Relaxed structures: PtS2 on MoSSe

In the stack, the two sheets are strained by up to about 3% to share a cell.

The stack (Mo16Pt13S42Se16), relaxed in r2SCAN+rVV10:
87
Lattice="12.8372 0 0 -6.4186 11.1174 0 0 0 23.1328" pbc="T T F"
S -0.001 1.854 6.988
S 3.209 1.854 6.99
S 6.419 1.853 6.99
S 9.627 1.853 6.99
S -1.605 4.633 6.99
S 1.605 4.633 6.99
S 4.814 4.632 6.99
S 8.024 4.632 6.99
S -3.208 7.411 6.988
S 0 7.411 6.991
S 3.209 7.41 6.989
S 6.419 7.411 6.988
S -4.814 10.192 6.986
S -1.604 10.192 6.989
S 1.604 10.191 6.989
S 4.813 10.191 6.986
Mo 3.209 0.002 8.519
Mo 6.419 0 8.524
Mo 12.836 0 8.516
Mo 1.603 2.78 8.521
Mo 4.814 2.78 8.524
Mo 8.023 2.779 8.524
Mo 11.23 2.78 8.522
Mo -3.209 5.56 8.523
Mo 0 5.559 8.524
Mo 3.21 5.557 8.524
Mo 6.42 5.558 8.522
Mo -4.812 8.339 8.517
Mo -1.603 8.34 8.522
Mo 1.605 8.337 8.523
Mo 4.815 8.336 8.517
Mo 3.208 11.116 8.52
Se 9.626 1.848 10.228
Se -0.006 1.851 10.223
Se 3.204 1.855 10.227
Se 6.418 1.853 10.232
Se -1.606 4.633 10.231
Se 1.602 4.631 10.232
Se 4.816 4.633 10.23
Se 8.026 4.634 10.23
Se -3.207 7.418 10.225
Se 0.001 7.412 10.233
Se 3.214 7.408 10.227
Se 6.425 7.413 10.22
Se -4.816 10.194 10.216
Se -1.607 10.195 10.228
Se 1.606 10.187 10.229
Se 4.814 10.185 10.218
S 7.715 0.458 13.657
S 4.265 1.309 13.659
S 0.81 2.168 13.662
S 10.185 3.022 13.657
S 6.727 3.875 13.656
S 3.273 4.732 13.656
S -0.183 5.585 13.655
S -3.641 6.436 13.66
S 5.736 7.295 13.665
S 2.28 8.155 13.658
S -1.171 9.003 13.658
S -4.625 9.859 13.668
S 4.752 10.723 13.666
Pt 0.309 0.171 14.889
Pt 9.69 1.027 14.887
Pt 6.235 1.881 14.889
Pt 2.78 2.735 14.886
Pt -0.678 3.591 14.885
Pt 8.703 4.446 14.887
Pt 5.247 5.3 14.887
Pt 1.791 6.156 14.884
Pt -1.664 7.01 14.886
Pt 7.716 7.865 14.887
Pt 4.258 8.722 14.887
Pt 0.803 9.578 14.886
Pt -2.65 10.432 14.887
S 2.286 0.74 16.116
S 11.664 1.597 16.115
S 8.21 2.451 16.116
S 4.755 3.305 16.115
S 1.298 4.161 16.115
S -2.158 5.014 16.115
S 7.223 5.87 16.117
S 3.765 6.726 16.113
S 0.309 7.581 16.115
S -3.145 8.437 16.115
S 6.235 9.292 16.114
S 2.777 10.148 16.116
S -0.677 11.003 16.116
